Relaxed surfaces of BaRuO3 (P63/mmc)

Miller indices refer to the conventional cell with roughly a = 5.8 Å, c = 9.5 Å. A slab's termination, or an adsorbate's site, needn't be the most stable one. Unless it was free, the lattice is the bulk crystal's, which may come from another functional.

A (11-21) slab (16 Ba, 48 O and 16 Ru atoms, net moment 0.8 μB), relaxed in r2SCAN with the first 34 atoms held:
80
Lattice="9.9551 0 0 4.9775 9.9629 0 0 0 27.9786" pbc="T T F"
O 9.064 5.638 11.824
Ba 3.318 0.626 11.926
O 8.173 0.626 11.926
O 4.087 5.576 12.027
Ru 6.637 1.857 12.296
O 4.978 2.909 12.613
Ba 9.955 2.909 12.613
O 7.466 7.891 12.613
O 12.444 7.891 12.613
Ru 3.318 3.962 12.931
O 5.869 0.242 13.199
Ba 6.637 5.193 13.301
O 11.737 5.193 13.301
O 0.891 0.18 13.403
Ru 3.318 6.424 13.672
O 2.489 2.495 13.989
O 7.466 2.495 13.989
O 4.978 7.476 13.989
Ba 9.955 7.476 13.989
Ru 6.637 8.529 14.306
O 4.087 4.809 14.575
O 8.173 9.76 14.677
Ba 13.273 9.76 14.677
O 9.064 4.747 14.779
Ru 1.659 1.028 15.048
Ba 4.978 2.08 15.365
O 9.955 2.08 15.365
O 7.466 7.062 15.365
O 12.444 7.062 15.365
Ru 8.296 3.133 15.682
O 5.869 9.376 15.951
O 6.76 4.364 16.053
Ba 11.614 4.364 16.053
O 10.846 9.314 16.155
O 10.825 1.854 8.004
O 5.162 9.128 8.467
O 7.463 3.876 8.727
O 2.586 4.206 8.794
Ba 9.823 9.162 8.787
Ru 1.565 0.224 8.861
O 3.247 1.437 9.1
Ba 8.473 1.45 9.231
O 9.1 6.412 9.311
Ru 1.746 2.749 9.487
Ba 5.014 3.734 9.889
O 12.299 8.662 9.898
O 7.542 8.758 9.936
O 9.997 3.671 10.008
Ru 8.289 4.749 10.106
O 0.938 1.018 10.483
O 6.74 6.002 10.532
O 5.905 1.037 10.577
Ba 11.514 5.97 10.582
Ru 8.261 7.203 10.91
Ba 4.986 8.292 11.179
O 9.917 8.315 11.241
O 2.503 3.231 11.29
O 7.512 3.356 11.341
Ru 11.633 9.351 11.529
Ru 8.304 5.628 16.449
O 9.96 6.715 16.593
O 2.55 1.587 16.805
Ba 4.959 6.88 16.771
O 7.551 1.75 16.917
Ru 11.604 7.673 17.114
O 9.055 3.981 17.336
Ba 8.45 8.849 17.382
O 13.113 8.952 17.42
Ru 6.576 0.242 17.758
Ba 10.038 1.488 17.942
O 7.489 6.376 17.952
O 5.054 1.362 18.14
O 12.328 6.204 18.06
Ru 3.46 2.409 18.366
O 10.805 8.592 18.609
O 1.83 3.406 18.682
Ba 6.637 4.046 18.857
Ru 3.314 4.823 18.978
O 4.846 5.826 19.137
O 4.24 3.345 19.862

A (20-21) slab (20 Ba, 60 O and 20 Ru atoms, net moment 0.4 μB), relaxed in r2SCAN with the first 34 atoms held:
100
Lattice="5.7476 0 0 2.8738 19.7175 0 0 0 28.2422" pbc="T T F"
Ru 5.748 11.944 12.238
Ba 5.748 0.632 12.716
O 4.417 10.506 12.657
O 7.078 10.506 12.657
O 2.874 0.601 12.835
Ba 2.874 7.974 12.917
O 5.748 7.974 12.917
O 4.311 17.833 12.917
O 7.184 17.833 12.917
O 2.874 15.347 12.999
Ba 5.748 15.316 13.118
O 1.33 5.441 13.177
O 4.417 5.441 13.177
Ru 5.748 4.003 13.596
Ru 5.748 18.687 13.997
O 1.437 2.73 14.121
O 4.311 2.73 14.121
Ba 2.874 12.589 14.121
O 5.748 12.589 14.121
Ru 5.748 6.492 14.245
Ru 2.874 1.457 14.646
O 1.543 0.019 15.065
O 4.204 0.019 15.065
Ba 5.748 9.863 15.124
O 2.874 9.832 15.243
O 1.437 7.346 15.325
O 4.311 7.346 15.325
Ba 2.874 17.204 15.325
O 5.748 17.204 15.325
O 5.748 4.86 15.407
Ba 2.874 4.829 15.526
O 4.417 14.672 15.585
O 7.078 14.672 15.585
Ru 5.748 13.234 16.004
O 5.577 1.783 8.031
Ba 2.802 1.802 8.057
Ba 5.75 8.847 8.211
O 2.868 9.318 8.31
O 6.896 19.132 8.315
O 1.548 6.749 8.406
O 4.216 6.764 8.432
Ru 2.883 5.329 8.882
Ru 5.444 0.121 9.238
O 1.506 3.944 9.185
O 4.257 3.988 9.209
Ru 2.873 7.8 9.423
O 2.871 13.673 9.456
Ba 5.755 14.043 9.575
Ru 5.757 2.783 9.718
O 1.268 1.265 10.151
O 4.407 1.414 10.25
O 5.747 11.135 10.344
Ba 2.873 11.109 10.408
O 1.401 8.578 10.528
O 4.326 8.585 10.536
O 2.966 18.459 10.509
O 2.862 6.09 10.645
Ba 5.708 18.353 10.596
Ba 5.748 6.033 10.706
O 4.254 15.905 10.734
O 7.258 15.927 10.734
Ru 2.876 14.509 11.149
Ru 5.744 9.493 11.593
Ba 2.863 3.36 11.736
O 5.786 3.405 11.673
O 4.333 13.26 11.742
O 7.156 13.269 11.743
Ru 2.878 16.939 11.802
Ru 2.88 8.241 16.435
Ba 5.738 2.163 16.497
O 4.326 11.929 16.494
O 7.163 11.919 16.495
O 2.915 2.067 16.574
Ru 5.744 15.697 16.715
Ru 2.878 10.669 17.094
O 1.514 9.252 17.503
O 4.259 9.278 17.501
O 2.861 19.111 17.526
Ba 5.71 6.82 17.644
Ba 5.747 19.075 17.634
O 2.968 6.74 17.73
O 4.258 16.498 17.73
O 7.219 16.495 17.748
Ba 2.874 14.044 17.78
O 5.747 13.984 17.841
O 1.534 4.099 17.974
O 4.158 4.236 18.078
Ru 2.891 2.726 18.5
Ba 5.756 11.153 18.683
Ru 2.864 17.54 18.675
O 2.872 11.514 18.779
O 1.391 1.548 19.012
O 4.388 1.593 19.041
Ru 2.58 5.367 19.007
Ru 5.762 0.174 19.311
O 4.187 18.498 19.731
O 7.317 18.52 19.747
O 1.164 6.075 19.935
O 2.714 3.709 20.198
Ba 5.691 3.685 20.203
